Relaxed structures from a DFT study of SiH4 adsorbed on Si-terminated PtSi(011) (axes b < a < c)

They can include metastable forms and reference structures, such as a clean host or a free molecule. Learned potentials proposed many of the starting structures, and made any amorphous part.

A slab (H4Pt48Si49), relaxed in rev-vdW-DF2 with the first 48 atoms held:
101
Lattice="13.2958 0 0 -5.9615 11.8844 0 0 0 25" pbc="T T F"
Si 6.135 1.099 6
Si 12.101 1.52 6
Si 1.321 4.07 6
Si 7.286 4.491 6
Si -3.494 7.041 6
Si 2.472 7.462 6
Si 4.988 10.012 6
Si -2.342 10.433 6
Pt 3.877 0.831 6.859
Pt 8.06 2.352 6.859
Pt -0.938 3.802 6.859
Pt 3.245 5.323 6.859
Pt 7.544 6.773 6.859
Pt -1.569 8.294 6.859
Pt 2.729 9.744 6.859
Pt 6.912 11.265 6.859
Pt 10.164 0.376 7.21
Pt 1.167 1.826 7.21
Pt 5.35 3.347 7.21
Pt 9.648 4.797 7.21
Pt 0.535 6.318 7.21
Pt 4.834 7.768 7.21
Pt -4.279 9.289 7.21
Pt 0.019 10.739 7.21
Si 7.906 0.108 8.069
Si 10.422 2.658 8.069
Si 3.091 3.079 8.069
Si 5.607 5.629 8.069
Si -1.723 6.051 8.069
Si 0.793 8.601 8.069
Si 6.758 9.022 8.069
Si -4.021 11.572 8.069
Si 4.608 0.151 9.099
Si 7.124 2.701 9.099
Si -0.206 3.122 9.099
Si 2.31 5.672 9.099
Si 8.275 6.093 9.099
Si -2.505 8.643 9.099
Si 3.461 9.065 9.099
Si 5.977 11.615 9.099
Pt 0.567 0.984 9.958
Pt 4.866 2.433 9.958
Pt 9.049 3.955 9.958
Pt 0.051 5.405 9.958
Pt 4.234 6.926 9.958
Pt 8.533 8.376 9.958
Pt -0.58 9.897 9.958
Pt 3.719 11.347 9.958
Pt 6.953 0.473 10.266
Pt 11.175 1.971 10.266
Pt 2.138 3.445 10.266
Pt 6.361 4.941 10.266
Pt -2.675 6.416 10.266
Pt 1.547 7.912 10.266
Pt 5.805 9.387 10.265
Pt -3.268 10.884 10.264
Si 2.844 1.302 11.12
Si 8.944 1.641 11.121
Si -1.97 4.273 11.121
Si 4.129 4.612 11.121
Si 6.512 7.244 11.12
Si -0.684 7.583 11.117
Si 1.698 10.215 11.12
Si 7.795 10.555 11.119
Si -0.436 1.228 12.289
Si 5.533 1.646 12.288
Si 8.046 4.198 12.289
Si 0.72 4.617 12.289
Si 3.232 7.169 12.289
Si 9.2 7.587 12.289
Si -1.584 10.141 12.287
Si 4.387 10.56 12.289
Pt 10.534 0.986 13.048
Pt 1.546 2.429 13.048
Pt 5.72 3.955 13.049
Pt 10.027 5.399 13.049
Pt 0.906 6.927 13.048
Pt 5.213 8.373 13.047
Pt -3.91 9.899 13.041
Pt 0.397 11.343 13.048
Pt 3.576 0.429 13.199
Pt 7.835 1.904 13.2
Pt -1.237 3.401 13.199
Pt 3.022 4.875 13.2
Pt 7.244 6.37 13.199
Pt -1.795 7.844 13.193
Pt 2.431 9.343 13.198
Pt 6.688 10.818 13.2
Si 1.296 0.172 14.165
Si 3.815 2.72 14.164
Si 9.777 3.145 14.164
Si -0.999 5.692 14.166
Si 4.964 6.115 14.164
Si 7.481 8.663 14.161
Si 0.149 9.085 14.154
Si 2.667 11.634 14.164
H -3.436 7.745 16.373
H -2.461 9.964 16.583
H -1.167 7.997 17.216
Si -2.53 8.604 17.19
H -3.055 8.703 18.582

A slab (H4Pt48Si49), relaxed in rev-vdW-DF2 with the first 48 atoms held:
101
Lattice="13.2958 0 0 -5.9615 11.8844 0 0 0 25" pbc="T T F"
Si 6.135 1.099 6
Si 12.101 1.52 6
Si 1.321 4.07 6
Si 7.286 4.491 6
Si -3.494 7.041 6
Si 2.472 7.462 6
Si 4.988 10.012 6
Si -2.342 10.433 6
Pt 3.877 0.831 6.859
Pt 8.06 2.352 6.859
Pt -0.938 3.802 6.859
Pt 3.245 5.323 6.859
Pt 7.544 6.773 6.859
Pt -1.569 8.294 6.859
Pt 2.729 9.744 6.859
Pt 6.912 11.265 6.859
Pt 10.164 0.376 7.21
Pt 1.167 1.826 7.21
Pt 5.35 3.347 7.21
Pt 9.648 4.797 7.21
Pt 0.535 6.318 7.21
Pt 4.834 7.768 7.21
Pt -4.279 9.289 7.21
Pt 0.019 10.739 7.21
Si 7.906 0.108 8.069
Si 10.422 2.658 8.069
Si 3.091 3.079 8.069
Si 5.607 5.629 8.069
Si -1.723 6.051 8.069
Si 0.793 8.601 8.069
Si 6.758 9.022 8.069
Si -4.021 11.572 8.069
Si 4.608 0.151 9.099
Si 7.124 2.701 9.099
Si -0.206 3.122 9.099
Si 2.31 5.672 9.099
Si 8.275 6.093 9.099
Si -2.505 8.643 9.099
Si 3.461 9.065 9.099
Si 5.977 11.615 9.099
Pt 0.567 0.984 9.958
Pt 4.866 2.433 9.958
Pt 9.049 3.955 9.958
Pt 0.051 5.405 9.958
Pt 4.234 6.926 9.958
Pt 8.533 8.376 9.958
Pt -0.58 9.897 9.958
Pt 3.719 11.347 9.958
Pt 6.953 0.473 10.266
Pt 11.175 1.971 10.266
Pt 2.139 3.445 10.266
Pt 6.361 4.941 10.266
Pt -2.675 6.417 10.264
Pt 1.546 7.913 10.266
Pt 5.805 9.387 10.266
Pt -3.268 10.884 10.266
Si 2.845 1.302 11.121
Si 8.943 1.641 11.121
Si -1.967 4.273 11.117
Si 4.13 4.612 11.121
Si 6.511 7.244 11.119
Si -0.685 7.583 11.12
Si 1.697 10.215 11.121
Si 7.796 10.554 11.119
Si -0.436 1.229 12.288
Si 5.534 1.646 12.289
Si 8.044 4.199 12.29
Si 0.72 4.617 12.288
Si 3.23 7.17 12.288
Si 9.201 7.589 12.289
Si -1.583 10.14 12.289
Si 4.384 10.561 12.288
Pt 10.534 0.986 13.048
Pt 1.546 2.429 13.048
Pt 5.719 3.956 13.049
Pt 10.026 5.402 13.037
Pt 0.906 6.927 13.049
Pt 5.21 8.374 13.048
Pt -3.909 9.899 13.047
Pt 0.397 11.343 13.048
Pt 3.577 0.429 13.199
Pt 7.835 1.905 13.201
Pt -1.237 3.4 13.197
Pt 3.021 4.876 13.199
Pt 7.241 6.372 13.197
Pt -1.793 7.846 13.199
Pt 2.429 9.344 13.2
Pt 6.686 10.82 13.196
Si 1.295 0.173 14.164
Si 3.815 2.721 14.164
Si 9.779 3.145 14.164
Si -1 5.688 14.161
Si 4.961 6.116 14.165
Si 7.478 8.668 14.158
Si 0.147 9.086 14.164
Si 2.667 11.635 14.164
H 8.189 5.565 16.459
H -3.604 7.478 16.489
H 10.569 5.242 16.875
Si 9.404 6.148 17.099
H 9.174 6.305 18.564

A slab (H4Pt48Si49), relaxed in rev-vdW-DF2 with the first 48 atoms held:
101
Lattice="13.2958 0 0 -5.9615 11.8844 0 0 0 25" pbc="T T F"
Si 6.135 1.099 6
Si 12.101 1.52 6
Si 1.321 4.07 6
Si 7.286 4.491 6
Si -3.494 7.041 6
Si 2.472 7.462 6
Si 4.988 10.012 6
Si -2.342 10.433 6
Pt 3.877 0.831 6.859
Pt 8.06 2.352 6.859
Pt -0.938 3.802 6.859
Pt 3.245 5.323 6.859
Pt 7.544 6.773 6.859
Pt -1.569 8.294 6.859
Pt 2.729 9.744 6.859
Pt 6.912 11.265 6.859
Pt 10.164 0.376 7.21
Pt 1.167 1.826 7.21
Pt 5.35 3.347 7.21
Pt 9.648 4.797 7.21
Pt 0.535 6.318 7.21
Pt 4.834 7.768 7.21
Pt -4.279 9.289 7.21
Pt 0.019 10.739 7.21
Si 7.906 0.108 8.069
Si 10.422 2.658 8.069
Si 3.091 3.079 8.069
Si 5.607 5.629 8.069
Si -1.723 6.051 8.069
Si 0.793 8.601 8.069
Si 6.758 9.022 8.069
Si -4.021 11.572 8.069
Si 4.608 0.151 9.099
Si 7.124 2.701 9.099
Si -0.206 3.122 9.099
Si 2.31 5.672 9.099
Si 8.275 6.093 9.099
Si -2.505 8.643 9.099
Si 3.461 9.065 9.099
Si 5.977 11.615 9.099
Pt 0.567 0.984 9.958
Pt 4.866 2.433 9.958
Pt 9.049 3.955 9.958
Pt 0.051 5.405 9.958
Pt 4.234 6.926 9.958
Pt 8.533 8.376 9.958
Pt -0.58 9.897 9.958
Pt 3.719 11.347 9.958
Pt 6.953 0.474 10.266
Pt 11.175 1.97 10.266
Pt 2.139 3.444 10.266
Pt 6.361 4.942 10.264
Pt -2.676 6.416 10.266
Pt 1.546 7.913 10.266
Pt 5.806 9.387 10.266
Pt -3.268 10.884 10.266
Si 2.845 1.302 11.121
Si 8.944 1.641 11.119
Si -1.969 4.273 11.119
Si 4.128 4.614 11.117
Si 6.512 7.244 11.121
Si -0.685 7.583 11.121
Si 1.697 10.216 11.12
Si 7.796 10.554 11.121
Si -0.434 1.226 12.288
Si 5.534 1.645 12.29
Si 8.046 4.199 12.289
Si 0.72 4.618 12.288
Si 3.23 7.17 12.288
Si 9.2 7.588 12.289
Si -1.583 10.141 12.289
Si 4.387 10.559 12.288
Pt 10.537 0.984 13.048
Pt 1.546 2.43 13.048
Pt 5.721 3.956 13.038
Pt 10.028 5.401 13.047
Pt 0.905 6.928 13.048
Pt 5.212 8.372 13.049
Pt -3.909 9.898 13.048
Pt 0.398 11.342 13.049
Pt 3.578 0.429 13.2
Pt 7.837 1.901 13.197
Pt -1.235 3.4 13.196
Pt 3.02 4.875 13.198
Pt 7.243 6.372 13.2
Pt -1.794 7.846 13.199
Pt 2.43 9.343 13.199
Pt 6.689 10.817 13.2
Si 1.296 0.173 14.164
Si 3.815 2.723 14.164
Si 9.782 3.143 14.157
Si -1 5.692 14.164
Si 4.959 6.113 14.162
Si 7.482 8.662 14.164
Si 0.148 9.087 14.164
Si 2.668 11.633 14.165
H 6.692 2.375 16.473
H 7.738 4.572 16.491
H 5.347 4.365 16.889
Si 6.678 3.724 17.108
H 6.927 3.593 18.573

A slab (H4Pt48Si49), relaxed in rev-vdW-DF2 with the first 48 atoms held:
101
Lattice="13.2958 0 0 -5.9615 11.8844 0 0 0 25" pbc="T T F"
Si 6.135 1.099 6
Si 12.101 1.52 6
Si 1.321 4.07 6
Si 7.286 4.491 6
Si -3.494 7.041 6
Si 2.472 7.462 6
Si 4.988 10.012 6
Si -2.342 10.433 6
Pt 3.877 0.831 6.859
Pt 8.06 2.352 6.859
Pt -0.938 3.802 6.859
Pt 3.245 5.323 6.859
Pt 7.544 6.773 6.859
Pt -1.569 8.294 6.859
Pt 2.729 9.744 6.859
Pt 6.912 11.265 6.859
Pt 10.164 0.376 7.21
Pt 1.167 1.826 7.21
Pt 5.35 3.347 7.21
Pt 9.648 4.797 7.21
Pt 0.535 6.318 7.21
Pt 4.834 7.768 7.21
Pt -4.279 9.289 7.21
Pt 0.019 10.739 7.21
Si 7.906 0.108 8.069
Si 10.422 2.658 8.069
Si 3.091 3.079 8.069
Si 5.607 5.629 8.069
Si -1.723 6.051 8.069
Si 0.793 8.601 8.069
Si 6.758 9.022 8.069
Si -4.021 11.572 8.069
Si 4.608 0.151 9.099
Si 7.124 2.701 9.099
Si -0.206 3.122 9.099
Si 2.31 5.672 9.099
Si 8.275 6.093 9.099
Si -2.505 8.643 9.099
Si 3.461 9.065 9.099
Si 5.977 11.615 9.099
Pt 0.567 0.984 9.958
Pt 4.866 2.433 9.958
Pt 9.049 3.955 9.958
Pt 0.051 5.405 9.958
Pt 4.234 6.926 9.958
Pt 8.533 8.376 9.958
Pt -0.58 9.897 9.958
Pt 3.719 11.347 9.958
Pt 6.953 0.473 10.265
Pt 11.175 1.971 10.264
Pt 2.139 3.445 10.266
Pt 6.361 4.942 10.266
Pt -2.676 6.416 10.266
Pt 1.546 7.913 10.266
Pt 5.806 9.387 10.266
Pt -3.267 10.883 10.266
Si 2.845 1.302 11.12
Si 8.942 1.642 11.119
Si -1.97 4.273 11.12
Si 4.129 4.612 11.121
Si 6.512 7.244 11.121
Si -0.685 7.583 11.121
Si 1.698 10.215 11.12
Si 7.797 10.554 11.117
Si -0.437 1.228 12.288
Si 5.534 1.647 12.289
Si 8.046 4.199 12.289
Si 0.719 4.618 12.288
Si 3.232 7.169 12.289
Si 9.201 7.588 12.289
Si -1.582 10.14 12.289
Si 4.385 10.558 12.289
Pt 10.533 0.987 13.04
Pt 1.545 2.43 13.048
Pt 5.72 3.957 13.048
Pt 10.027 5.401 13.048
Pt 0.906 6.927 13.049
Pt 5.213 8.371 13.048
Pt -3.908 9.898 13.047
Pt 0.399 11.344 13.046
Pt 3.578 0.43 13.198
Pt 7.835 1.905 13.2
Pt -1.238 3.401 13.199
Pt 3.021 4.875 13.199
Pt 7.245 6.372 13.199
Pt -1.792 7.846 13.2
Pt 2.43 9.342 13.199
Pt 6.686 10.815 13.193
Si 1.296 0.172 14.154
Si 3.814 2.721 14.164
Si 9.777 3.143 14.165
Si -0.999 5.691 14.164
Si 4.962 6.116 14.164
Si 7.483 8.663 14.166
Si 0.149 9.087 14.164
Si 2.666 11.634 14.161
H 5.064 10.793 16.353
H 12.058 1.1 16.579
H 7.321 10.982 17.241
Si 5.977 11.628 17.187
H 5.427 11.745 18.568

A slab (H4Pt48Si49), relaxed in rev-vdW-DF2 with the first 48 atoms held:
101
Lattice="13.2958 0 0 -5.9615 11.8844 0 0 0 25" pbc="T T F"
Si 6.135 1.099 6
Si 12.101 1.52 6
Si 1.321 4.07 6
Si 7.286 4.491 6
Si -3.494 7.041 6
Si 2.472 7.462 6
Si 4.988 10.012 6
Si -2.342 10.433 6
Pt 3.877 0.831 6.859
Pt 8.06 2.352 6.859
Pt -0.938 3.802 6.859
Pt 3.245 5.323 6.859
Pt 7.544 6.773 6.859
Pt -1.569 8.294 6.859
Pt 2.729 9.744 6.859
Pt 6.912 11.265 6.859
Pt 10.164 0.376 7.21
Pt 1.167 1.826 7.21
Pt 5.35 3.347 7.21
Pt 9.648 4.797 7.21
Pt 0.535 6.318 7.21
Pt 4.834 7.768 7.21
Pt -4.279 9.289 7.21
Pt 0.019 10.739 7.21
Si 7.906 0.108 8.069
Si 10.422 2.658 8.069
Si 3.091 3.079 8.069
Si 5.607 5.629 8.069
Si -1.723 6.051 8.069
Si 0.793 8.601 8.069
Si 6.758 9.022 8.069
Si -4.021 11.572 8.069
Si 4.608 0.151 9.099
Si 7.124 2.701 9.099
Si -0.206 3.122 9.099
Si 2.31 5.672 9.099
Si 8.275 6.093 9.099
Si -2.505 8.643 9.099
Si 3.461 9.065 9.099
Si 5.977 11.615 9.099
Pt 0.567 0.984 9.958
Pt 4.866 2.433 9.958
Pt 9.049 3.955 9.958
Pt 0.051 5.405 9.958
Pt 4.234 6.926 9.958
Pt 8.533 8.376 9.958
Pt -0.58 9.897 9.958
Pt 3.719 11.347 9.958
Pt 6.953 0.473 10.266
Pt 11.176 1.971 10.264
Pt 2.138 3.445 10.266
Pt 6.361 4.942 10.266
Pt -2.676 6.416 10.266
Pt 1.547 7.913 10.266
Pt 5.805 9.387 10.266
Pt -3.268 10.883 10.266
Si 2.845 1.302 11.119
Si 8.942 1.643 11.117
Si -1.97 4.273 11.121
Si 4.129 4.612 11.121
Si 6.512 7.245 11.12
Si -0.685 7.582 11.121
Si 1.698 10.215 11.121
Si 7.797 10.554 11.119
Si -0.436 1.228 12.289
Si 5.534 1.647 12.288
Si 8.045 4.199 12.288
Si 0.719 4.617 12.289
Si 3.231 7.17 12.289
Si 9.201 7.588 12.288
Si -1.581 10.14 12.288
Si 4.387 10.558 12.29
Pt 10.535 0.985 13.037
Pt 1.546 2.43 13.047
Pt 5.719 3.957 13.048
Pt 10.026 5.401 13.049
Pt 0.905 6.927 13.048
Pt 5.213 8.371 13.049
Pt -3.907 9.897 13.048
Pt 0.399 11.343 13.048
Pt 3.58 0.429 13.197
Pt 7.835 1.904 13.197
Pt -1.239 3.401 13.2
Pt 3.021 4.875 13.199
Pt 7.244 6.372 13.199
Pt -1.792 7.846 13.2
Pt 2.43 9.343 13.2
Pt 6.69 10.815 13.197
Si 1.3 0.172 14.158
Si 3.815 2.721 14.164
Si 9.773 3.142 14.162
Si -1 5.691 14.164
Si 4.962 6.115 14.164
Si 7.483 8.662 14.165
Si 0.149 9.086 14.164
Si 2.667 11.636 14.164
H -0.758 1.602 16.488
H 5.541 11.285 16.46
H 10.146 1.382 16.878
Si 11.48 0.748 17.099
H 11.726 0.613 18.564
